Relaxed structures: P63/mmc WB2(0001) on P63/mmc Mg(0001)

13 cells of WB2(0001) on 12 of Mg(0001), with [2-750] along [1-100]; the film is strained by +0.4% and +0.4% in the plane and −0.1% along its normal. The learned potential PET-MAD placed the film on the substrate, for up to three pairs of terminations. DFT then relaxed up to 6 Å on each side of the interface, with the rest of the substrate held and the rest of the film rigid, and the same atoms of each slab alone.

The interface (104 B, 60 Mg and 52 W atoms), relaxed in r2SCAN+rVV10:
216
Lattice="0 10.8834 0 -9.4253 -5.4417 0 0 0 38.4" pbc="T T F"
Mg -7.854 -4.534 6.666
Mg -6.283 -1.814 6.666
Mg -3.142 -1.814 6.666
Mg -7.854 0.907 6.666
Mg -4.713 0.907 6.666
Mg -1.571 0.907 6.666
Mg -6.283 3.628 6.666
Mg -3.142 3.628 6.666
Mg 0 3.628 6.666
Mg -4.713 6.349 6.666
Mg -1.571 6.349 6.666
Mg 0 9.07 6.666
Mg -9.424 -3.629 9.283
Mg -7.853 -0.908 9.283
Mg -4.711 -0.908 9.283
Mg -9.424 1.813 9.283
Mg -6.282 1.813 9.283
Mg -3.14 1.813 9.283
Mg -7.853 4.534 9.283
Mg -4.711 4.534 9.283
Mg -1.57 4.534 9.283
Mg -6.282 7.255 9.283
Mg -3.14 7.255 9.283
Mg -1.57 9.975 9.283
Mg -7.854 -4.535 11.88
Mg -6.284 -1.814 11.88
Mg -3.142 -1.814 11.88
Mg -7.854 0.907 11.88
Mg -4.713 0.907 11.88
Mg -1.571 0.907 11.88
Mg -6.284 3.628 11.88
Mg -3.142 3.628 11.88
Mg 0 3.628 11.88
Mg -4.713 6.349 11.88
Mg -1.571 6.349 11.88
Mg 0 9.069 11.88
Mg -9.357 -3.592 14.425
Mg -4.718 -0.908 14.42
Mg -1.53 -0.848 14.404
Mg -6.375 1.819 14.399
Mg -7.866 4.536 14.428
Mg -4.735 4.461 14.431
Mg -6.259 7.189 14.399
Mg -0.07 7.306 14.427
Mg -7.808 -0.888 14.496
Mg -3.172 1.754 14.507
Mg -3.19 7.297 14.502
Mg -1.578 4.539 14.587
Mg -5.454 0.679 17.049
Mg -7.623 6.251 17.048
Mg -5.729 -2.344 17.054
Mg -9.126 -1.853 17.076
Mg -2.966 -1.075 17.052
Mg -8.291 0.959 17.073
Mg -1.306 1.246 17.074
Mg -3.323 3.392 17.087
Mg -6.468 3.472 17.053
Mg -4.538 5.953 17.073
Mg -1.69 6.627 17.076
Mg -0.031 9.297 17.057
W -6.54 -1.173 19.449
W -4.038 0.804 19.449
W -3.569 8.527 19.45
W -8.649 -3.419 19.467
W -9.345 -0.416 19.503
W -1.318 -0.186 19.471
W -7.042 1.672 19.466
W -1.958 2.857 19.503
W -4.92 3.763 19.47
W -7.858 4.536 19.464
W -2.824 5.711 19.501
W -5.79 6.663 19.471
W -0.581 7.814 19.468
B -4.715 -0.909 20.905
B -9.069 -5.099 20.979
B -6.923 -2.949 20.964
B -7.63 -0.007 20.995
B -2.48 1.169 20.994
B -5.381 2.028 20.962
B -8.338 2.859 20.977
B -0.342 3.305 21.011
B -3.251 4.082 21.008
B -6.171 4.956 20.98
B -1.123 6.209 21.012
B -4.038 6.995 20.995
B -1.846 9.081 20.962
B -8.588 -3.412 21.603
B -6.408 -1.291 21.573
B -9.31 -0.465 21.626
B -1.325 -0.114 21.603
B -4.201 0.751 21.572
B -7.101 1.631 21.6
B -2.032 2.849 21.625
B -4.946 3.696 21.603
B -7.859 4.53 21.6
B -2.801 5.769 21.625
B -5.723 6.641 21.602
B -0.611 7.87 21.601
B -3.537 8.699 21.573
W -9.072 -5.096 23.221
W -6.899 -2.991 23.217
W -4.719 -0.907 23.209
W -7.617 -0.055 23.221
W -2.529 1.176 23.221
W -5.431 2.022 23.216
W -8.34 2.858 23.219
W -0.359 3.28 23.233
W -3.269 4.106 23.235
W -6.17 4.954 23.221
W -1.101 6.212 23.234
W -4.007 7.037 23.222
W -1.825 9.129 23.218
B -8.584 -3.42 24.813
B -5.2 -2.583 24.813
B -8.1 -1.746 24.813
B -6.409 -1.327 24.813
B -9.309 -0.49 24.813
B -3.025 -0.49 24.813
B -1.334 -0.071 24.813
B -5.925 0.347 24.813
B -4.234 0.766 24.813
B -8.825 1.184 24.813
B -7.134 1.603 24.813
B -0.85 1.603 24.813
B -3.75 2.44 24.813
B -2.059 2.859 24.813
B -6.65 3.277 24.813
B -4.959 3.696 24.813
B -7.859 4.533 24.813
B -1.575 4.533 24.813
B -4.475 5.37 24.813
B -2.784 5.789 24.813
B -7.375 6.207 24.813
B -5.684 6.626 24.813
B -2.3 7.463 24.813
B -0.609 7.882 24.813
B -3.509 8.719 24.813
B -0.125 9.556 24.813
W -9.067 -5.095 26.402
W -6.892 -3.002 26.402
W -4.717 -0.909 26.402
W -7.617 -0.072 26.402
W -2.542 1.184 26.402
W -5.442 2.021 26.402
W -8.342 2.858 26.402
W -0.367 3.277 26.402
W -3.267 4.114 26.402
W -6.167 4.951 26.402
W -1.092 6.207 26.402
W -3.992 7.044 26.402
W -1.817 9.137 26.402
B -8.584 -3.423 27.962
B -6.409 -1.33 27.962
B -9.309 -0.492 27.962
B -1.334 -0.074 27.962
B -4.234 0.763 27.962
B -7.134 1.6 27.962
B -2.059 2.856 27.962
B -4.959 3.693 27.962
B -7.859 4.531 27.962
B -2.784 5.786 27.962
B -5.684 6.624 27.962
B -0.609 7.879 27.962
B -3.509 8.717 27.962
B -9.067 -5.095 28.612
B -6.892 -3.002 28.612
B -4.717 -0.909 28.612
B -7.617 -0.072 28.612
B -2.542 1.184 28.612
B -5.442 2.021 28.612
B -8.342 2.858 28.612
B -0.366 3.277 28.612
B -3.267 4.114 28.612
B -6.167 4.951 28.612
B -1.092 6.207 28.612
B -3.992 7.044 28.612
B -1.817 9.137 28.612
W -8.581 -3.419 30.198
W -6.406 -1.326 30.198
W -9.306 -0.489 30.198
W -1.331 -0.07 30.198
W -4.231 0.767 30.198
W -7.131 1.604 30.198
W -2.056 2.86 30.198
W -4.956 3.697 30.198
W -7.856 4.534 30.198
W -2.781 5.79 30.198
W -5.681 6.627 30.198
W -0.606 7.883 30.198
W -3.506 8.72 30.198
B -9.067 -5.096 31.773
B -6.892 -3.003 31.773
B -5.2 -2.584 31.758
B -8.101 -1.747 31.758
B -4.717 -0.91 31.773
B -3.025 -0.492 31.758
B -7.617 -0.073 31.773
B -5.925 0.346 31.758
B -8.825 1.183 31.758
B -2.542 1.183 31.773
B -0.85 1.601 31.758
B -5.442 2.02 31.773
B -3.75 2.439 31.758
B -8.342 2.857 31.773
B -6.651 3.276 31.758
B -0.367 3.276 31.773
B -3.267 4.113 31.773
B -1.575 4.532 31.758
B -6.167 4.95 31.773
B -4.475 5.369 31.758
B -7.375 6.206 31.758
B -1.092 6.206 31.773
B -3.992 7.043 31.773
B -2.3 7.462 31.758
B -1.817 9.136 31.773
B -0.125 9.555 31.758

The strained slab of P63/mmc WB2(0001) alone (104 B and 52 W atoms), relaxed in r2SCAN+rVV10:
156
Lattice="0 10.8834 0 -9.4253 -5.4417 0 0 0 25.6" pbc="T T F"
W -8.585 -3.419 6.643
W -6.41 -1.326 6.643
W -9.31 -0.489 6.643
W -1.335 -0.07 6.643
W -4.235 0.767 6.643
W -7.135 1.604 6.643
W -2.06 2.86 6.643
W -4.96 3.697 6.643
W -7.86 4.534 6.643
W -2.785 5.79 6.643
W -5.685 6.627 6.643
W -0.61 7.883 6.643
W -3.51 8.72 6.643
B -9.071 -5.093 8.128
B -6.896 -3 8.128
B -4.721 -0.906 8.128
B -7.621 -0.069 8.128
B -2.546 1.186 8.128
B -5.446 2.024 8.128
B -8.346 2.861 8.128
B -0.37 3.28 8.128
B -3.271 4.117 8.128
B -6.171 4.954 8.128
B -1.095 6.21 8.128
B -3.995 7.047 8.128
B -1.821 9.14 8.128
B -8.586 -3.417 8.761
B -6.411 -1.324 8.761
B -9.311 -0.487 8.761
B -1.336 -0.068 8.761
B -4.236 0.769 8.761
B -7.136 1.606 8.761
B -2.061 2.862 8.761
B -4.961 3.699 8.761
B -7.861 4.536 8.761
B -2.786 5.792 8.761
B -5.686 6.629 8.761
B -0.611 7.885 8.761
B -3.511 8.722 8.761
W -9.072 -5.092 10.379
W -6.896 -2.999 10.379
W -4.721 -0.907 10.379
W -7.622 -0.069 10.379
W -2.546 1.187 10.379
W -5.446 2.024 10.379
W -8.347 2.861 10.379
W -0.371 3.279 10.379
W -3.271 4.117 10.379
W -6.172 4.954 10.379
W -1.096 6.21 10.379
W -3.996 7.047 10.379
W -1.821 9.14 10.379
B -8.588 -3.418 11.967
B -5.204 -2.581 11.967
B -8.104 -1.744 11.967
B -6.412 -1.325 11.967
B -9.312 -0.488 11.967
B -3.029 -0.488 11.967
B -1.337 -0.069 11.967
B -5.929 0.349 11.967
B -4.237 0.768 11.967
B -8.829 1.186 11.967
B -7.138 1.605 11.967
B -0.854 1.605 11.967
B -3.754 2.442 11.967
B -2.062 2.861 11.967
B -6.654 3.279 11.967
B -4.962 3.698 11.967
B -7.862 4.535 11.967
B -1.579 4.535 11.967
B -4.479 5.372 11.967
B -2.787 5.791 11.967
B -7.379 6.209 11.967
B -5.687 6.628 11.967
B -2.304 7.465 11.967
B -0.612 7.884 11.967
B -3.512 8.721 11.967
B -0.129 9.558 11.967
W -9.071 -5.093 13.556
W -6.896 -3 13.556
W -4.721 -0.907 13.556
W -7.621 -0.07 13.556
W -2.546 1.186 13.556
W -5.446 2.023 13.556
W -8.346 2.86 13.556
W -0.37 3.279 13.556
W -3.271 4.116 13.556
W -6.171 4.953 13.556
W -1.095 6.209 13.556
W -3.996 7.046 13.556
W -1.821 9.139 13.556
B -8.588 -3.421 15.116
B -6.412 -1.328 15.116
B -9.313 -0.49 15.116
B -1.337 -0.072 15.116
B -4.237 0.765 15.116
B -7.138 1.602 15.116
B -2.062 2.858 15.116
B -4.963 3.696 15.116
B -7.863 4.533 15.116
B -2.787 5.788 15.116
B -5.688 6.626 15.116
B -0.612 7.881 15.116
B -3.513 8.719 15.116
B -9.07 -5.093 15.767
B -6.895 -3 15.767
B -4.72 -0.907 15.767
B -7.62 -0.07 15.767
B -2.545 1.186 15.767
B -5.445 2.023 15.767
B -8.345 2.86 15.767
B -0.37 3.279 15.767
B -3.27 4.116 15.767
B -6.17 4.953 15.767
B -1.095 6.209 15.767
B -3.995 7.046 15.767
B -1.82 9.139 15.767
W -8.585 -3.417 17.353
W -6.41 -1.324 17.353
W -9.31 -0.487 17.353
W -1.335 -0.068 17.353
W -4.235 0.769 17.353
W -7.135 1.606 17.353
W -2.059 2.862 17.353
W -4.96 3.699 17.353
W -7.86 4.536 17.353
W -2.784 5.792 17.353
W -5.685 6.629 17.353
W -0.609 7.885 17.353
W -3.51 8.722 17.353
B -9.071 -5.094 18.927
B -6.896 -3.001 18.927
B -5.204 -2.583 18.913
B -8.104 -1.745 18.913
B -4.721 -0.908 18.927
B -3.029 -0.49 18.913
B -7.621 -0.071 18.927
B -5.929 0.348 18.913
B -8.829 1.185 18.913
B -2.545 1.185 18.927
B -0.854 1.603 18.913
B -5.446 2.022 18.927
B -3.754 2.441 18.913
B -8.346 2.859 18.927
B -6.654 3.278 18.913
B -0.37 3.278 18.927
B -3.271 4.115 18.927
B -1.579 4.534 18.913
B -6.171 4.952 18.927
B -4.479 5.371 18.913
B -7.379 6.208 18.913
B -1.095 6.208 18.927
B -3.996 7.045 18.927
B -2.304 7.464 18.913
B -1.821 9.138 18.927
B -0.129 9.557 18.913

The interface (104 B, 60 Mg and 52 W atoms), relaxed in r2SCAN+rVV10:
216
Lattice="0 10.8834 0 -9.4253 -5.4417 0 0 0 38.4" pbc="T T F"
Mg -7.854 -4.534 6.989
Mg -6.283 -1.814 6.989
Mg -3.142 -1.814 6.989
Mg -7.854 0.907 6.989
Mg -4.713 0.907 6.989
Mg -1.571 0.907 6.989
Mg -6.283 3.628 6.989
Mg -3.142 3.628 6.989
Mg 0 3.628 6.989
Mg -4.713 6.349 6.989
Mg -1.571 6.349 6.989
Mg 0 9.07 6.989
Mg -9.424 -3.629 9.605
Mg -7.853 -0.908 9.605
Mg -4.711 -0.908 9.605
Mg -9.424 1.813 9.605
Mg -6.282 1.813 9.605
Mg -3.14 1.813 9.605
Mg -7.853 4.534 9.605
Mg -4.711 4.534 9.605
Mg -1.57 4.534 9.605
Mg -6.282 7.255 9.605
Mg -3.14 7.255 9.605
Mg -1.57 9.975 9.605
Mg -7.854 -4.535 12.202
Mg -6.284 -1.814 12.202
Mg -3.142 -1.814 12.202
Mg -7.854 0.907 12.202
Mg -4.713 0.907 12.202
Mg -1.571 0.907 12.202
Mg -6.284 3.628 12.202
Mg -3.142 3.628 12.202
Mg 0 3.628 12.202
Mg -4.713 6.349 12.202
Mg -1.571 6.349 12.202
Mg 0 9.069 12.202
Mg -9.343 -3.687 14.696
Mg -1.588 -0.907 14.741
Mg -4.721 -0.792 14.705
Mg -3.148 1.814 14.724
Mg -6.39 1.878 14.708
Mg -1.588 4.429 14.696
Mg -7.867 4.541 14.727
Mg -4.721 4.536 14.739
Mg -0.118 7.217 14.703
Mg -6.201 7.301 14.7
Mg -3.161 7.258 14.721
Mg -7.873 -0.908 15.172
Mg -2.81 0.306 17.331
Mg -3.515 3.277 17.328
Mg -6.408 4.061 17.327
Mg -9.337 4.935 17.332
Mg -4.274 6.176 17.327
Mg -2.056 8.278 17.33
Mg -7.254 -3.821 17.365
Mg -5.085 -1.838 17.362
Mg -5.701 1.035 17.369
Mg -8.496 1.931 17.369
Mg -0.624 2.536 17.364
Mg -1.248 5.405 17.369
B -4.735 4.502 19.137
B -1.592 9.943 19.142
B -8.847 -4.28 19.16
B -8.362 -2.602 19.183
B -6.678 -2.194 19.18
B -3.286 -1.363 19.177
B -6.194 -0.533 19.185
B -4.497 -0.112 19.164
B -9.07 0.311 19.187
B -7.389 0.724 19.18
B -1.111 0.739 19.17
B -4.009 1.567 19.155
B -2.316 1.994 19.151
B -6.905 2.399 19.167
B -5.217 2.824 19.16
B -8.115 3.662 19.157
B -1.828 3.673 19.167
B -0.135 4.092 19.177
B -3.04 4.924 19.164
B -7.638 5.34 19.157
B -5.947 5.758 19.164
B -2.555 6.596 19.166
B -0.859 7.013 19.167
B -5.468 7.431 19.169
B -3.771 7.85 19.159
B -0.378 8.685 19.175
W -7.15 -3.873 20.799
W -4.979 -1.779 20.799
W -7.878 -0.942 20.792
W -2.798 0.316 20.795
W -5.703 1.155 20.797
W -8.601 1.988 20.8
W -0.629 2.406 20.797
W -3.535 3.243 20.794
W -6.426 4.086 20.796
W -9.326 4.915 20.797
W -1.357 5.331 20.799
W -4.254 6.169 20.797
W -2.078 8.269 20.798
B -8.845 -4.292 22.347
B -4.495 -0.106 22.346
B -2.324 1.987 22.347
B -5.222 2.828 22.346
B -8.12 3.665 22.347
B -3.047 4.916 22.347
B -5.944 5.756 22.347
B -0.872 7.01 22.348
B -3.769 7.845 22.347
B -1.595 9.94 22.346
B -6.67 -2.199 22.351
B -7.396 0.733 22.352
B -0.147 4.08 22.352
B -7.155 -3.872 22.986
B -4.98 -1.779 22.986
B -7.88 -0.942 22.987
B -2.804 0.313 22.984
B -5.705 1.151 22.986
B -8.606 1.988 22.987
B -0.631 2.406 22.986
B -3.53 3.243 22.984
B -6.431 4.082 22.984
B -9.331 4.918 22.985
B -1.356 5.336 22.987
B -4.254 6.175 22.984
B -2.081 8.267 22.985
W -8.842 -4.289 24.577
W -6.667 -2.196 24.577
W -4.492 -0.103 24.577
W -7.392 0.734 24.577
W -2.317 1.99 24.577
W -5.217 2.827 24.577
W -8.117 3.664 24.577
W -0.142 4.083 24.577
W -3.042 4.92 24.577
W -5.942 5.757 24.577
W -0.867 7.013 24.577
W -3.767 7.85 24.577
W -1.592 9.943 24.577
B -7.15 -3.871 26.166
B -8.358 -2.615 26.166
B -4.975 -1.778 26.166
B -3.283 -1.359 26.166
B -7.875 -0.941 26.166
B -6.183 -0.522 26.166
B -9.083 0.315 26.166
B -2.8 0.315 26.166
B -1.108 0.734 26.166
B -5.7 1.152 26.166
B -4.008 1.571 26.166
B -8.6 1.989 26.166
B -6.908 2.408 26.166
B -0.625 2.408 26.166
B -3.525 3.245 26.166
B -1.833 3.664 26.166
B -6.425 4.082 26.166
B -4.733 4.501 26.166
B -9.325 4.92 26.166
B -7.633 5.338 26.166
B -1.35 5.338 26.166
B -4.25 6.175 26.166
B -2.558 6.594 26.166
B -5.458 7.431 26.166
B -2.075 8.268 26.166
B -0.383 8.687 26.166
W -8.841 -4.29 27.734
W -6.666 -2.197 27.734
W -4.491 -0.104 27.734
W -7.391 0.733 27.734
W -2.316 1.989 27.734
W -5.216 2.826 27.734
W -8.116 3.663 27.734
W -0.141 4.082 27.734
W -3.041 4.919 27.734
W -5.941 5.756 27.734
W -0.866 7.012 27.734
W -3.766 7.849 27.734
W -1.591 9.942 27.734
B -7.149 -3.871 29.328
B -4.973 -1.778 29.328
B -7.874 -0.94 29.328
B -2.798 0.315 29.328
B -5.699 1.152 29.328
B -8.599 1.99 29.328
B -0.623 2.408 29.328
B -3.523 3.245 29.328
B -6.423 4.083 29.328
B -9.324 4.92 29.328
B -1.348 5.338 29.328
B -4.248 6.176 29.328
B -2.073 8.268 29.328
B -8.84 -4.289 29.975
B -6.665 -2.196 29.975
B -4.49 -0.103 29.975
B -7.39 0.734 29.975
B -2.314 1.99 29.975
B -5.215 2.827 29.975
B -8.115 3.664 29.975
B -0.14 4.083 29.975
B -3.04 4.92 29.975
B -5.94 5.757 29.975
B -0.864 7.013 29.975
B -3.765 7.85 29.975
B -1.589 9.943 29.975
W -7.148 -3.87 31.461
W -4.973 -1.777 31.461
W -7.873 -0.94 31.461
W -2.798 0.316 31.461
W -5.698 1.153 31.461
W -8.598 1.99 31.461
W -0.623 2.409 31.461
W -3.523 3.246 31.461
W -6.423 4.083 31.461
W -9.323 4.92 31.461
W -1.348 5.339 31.461
W -4.248 6.176 31.461
W -2.073 8.269 31.461

The strained slab of P63/mmc WB2(0001) alone (104 B and 52 W atoms), relaxed in r2SCAN+rVV10:
156
Lattice="0 10.8834 0 -9.4253 -5.4417 0 0 0 25.6" pbc="T T F"
B -8.848 -4.29 6.658
B -8.364 -2.616 6.651
B -6.673 -2.197 6.658
B -3.289 -1.36 6.651
B -6.189 -0.523 6.651
B -4.498 -0.105 6.658
B -9.089 0.314 6.651
B -7.398 0.733 6.658
B -1.114 0.733 6.651
B -4.014 1.57 6.65
B -2.323 1.988 6.658
B -6.914 2.407 6.651
B -5.223 2.826 6.658
B -8.123 3.663 6.658
B -1.839 3.663 6.651
B -0.148 4.082 6.658
B -4.739 4.5 6.651
B -3.048 4.919 6.658
B -7.639 5.337 6.651
B -5.948 5.756 6.658
B -2.564 6.593 6.651
B -0.873 7.012 6.658
B -5.464 7.43 6.651
B -3.773 7.849 6.658
B -0.389 8.686 6.651
B -1.598 9.942 6.658
W -7.156 -3.871 8.255
W -4.981 -1.778 8.255
W -7.881 -0.941 8.255
W -2.806 0.315 8.255
W -5.706 1.152 8.255
W -8.606 1.989 8.255
W -0.63 2.408 8.255
W -3.531 3.245 8.255
W -6.431 4.082 8.255
W -9.331 4.919 8.255
W -1.355 5.338 8.255
W -4.256 6.175 8.255
W -2.08 8.268 8.255
B -8.848 -4.292 9.831
B -6.673 -2.199 9.831
B -4.498 -0.106 9.831
B -7.398 0.731 9.831
B -2.323 1.987 9.831
B -5.223 2.824 9.831
B -8.123 3.661 9.831
B -0.148 4.08 9.831
B -3.048 4.917 9.831
B -5.948 5.755 9.831
B -0.873 7.01 9.831
B -3.773 7.847 9.831
B -1.598 9.94 9.831
B -7.156 -3.872 10.446
B -4.981 -1.779 10.446
B -7.881 -0.941 10.446
B -2.806 0.314 10.446
B -5.706 1.151 10.446
B -8.606 1.989 10.445
B -0.631 2.407 10.445
B -3.531 3.244 10.445
B -6.431 4.082 10.446
B -9.331 4.919 10.446
B -1.356 5.337 10.446
B -4.256 6.175 10.445
B -2.081 8.268 10.446
W -8.848 -4.291 12.044
W -6.673 -2.198 12.044
W -4.498 -0.105 12.044
W -7.398 0.732 12.044
W -2.323 1.988 12.044
W -5.223 2.825 12.044
W -8.123 3.663 12.044
W -0.148 4.081 12.044
W -3.048 4.918 12.044
W -5.948 5.756 12.044
W -0.873 7.011 12.044
W -3.773 7.848 12.044
W -1.598 9.941 12.044
B -7.156 -3.873 13.633
B -8.365 -2.617 13.633
B -4.981 -1.78 13.633
B -3.289 -1.361 13.633
B -7.881 -0.942 13.633
B -6.19 -0.524 13.633
B -9.09 0.314 13.633
B -2.806 0.313 13.633
B -1.115 0.732 13.633
B -5.706 1.15 13.633
B -4.015 1.569 13.633
B -8.606 1.988 13.633
B -6.915 2.406 13.633
B -0.631 2.406 13.633
B -3.531 3.244 13.633
B -1.839 3.662 13.633
B -6.431 4.081 13.633
B -4.74 4.499 13.633
B -9.331 4.918 13.633
B -7.64 5.337 13.633
B -1.356 5.336 13.633
B -4.256 6.174 13.633
B -2.564 6.592 13.633
B -5.465 7.43 13.633
B -2.081 8.267 13.633
B -0.389 8.685 13.633
W -8.848 -4.292 15.2
W -6.672 -2.199 15.2
W -4.497 -0.106 15.2
W -7.397 0.732 15.2
W -2.322 1.987 15.2
W -5.222 2.824 15.2
W -8.123 3.662 15.2
W -0.147 4.08 15.2
W -3.047 4.917 15.2
W -5.947 5.755 15.2
W -0.872 7.01 15.2
W -3.772 7.848 15.2
W -1.597 9.941 15.2
B -7.155 -3.872 16.795
B -4.98 -1.779 16.795
B -7.88 -0.942 16.795
B -2.805 0.314 16.795
B -5.705 1.151 16.795
B -8.605 1.988 16.795
B -0.63 2.406 16.795
B -3.53 3.244 16.795
B -6.43 4.081 16.795
B -9.33 4.918 16.795
B -1.355 5.337 16.795
B -4.255 6.174 16.795
B -2.08 8.267 16.795
B -8.846 -4.291 17.442
B -6.671 -2.198 17.442
B -4.496 -0.105 17.442
B -7.396 0.732 17.442
B -2.321 1.988 17.442
B -5.221 2.825 17.442
B -8.121 3.662 17.442
B -0.146 4.081 17.442
B -3.046 4.918 17.442
B -5.946 5.755 17.442
B -0.871 7.011 17.442
B -3.771 7.848 17.442
B -1.596 9.941 17.442
W -7.154 -3.872 18.928
W -4.979 -1.779 18.928
W -7.879 -0.942 18.928
W -2.804 0.314 18.928
W -5.704 1.151 18.928
W -8.604 1.988 18.928
W -0.629 2.407 18.928
W -3.529 3.244 18.928
W -6.429 4.082 18.928
W -9.329 4.919 18.928
W -1.354 5.337 18.928
W -4.254 6.174 18.928
W -2.079 8.267 18.928
